Relaxed crystal structures

LiTaTeO6 (P-31c), relaxed in r2SCAN:
{"group": "P-31c", "cell": {"a": 4.957, "c": 8.887}, "sites": [["Ta", "2b", 0, 0, 0], ["Li", "2c", "1/3", "2/3", 0.25], ["Te", "2d", "2/3", "1/3", 0.25], ["O", "12i", 0.0238, 0.3413, 0.6277]]}
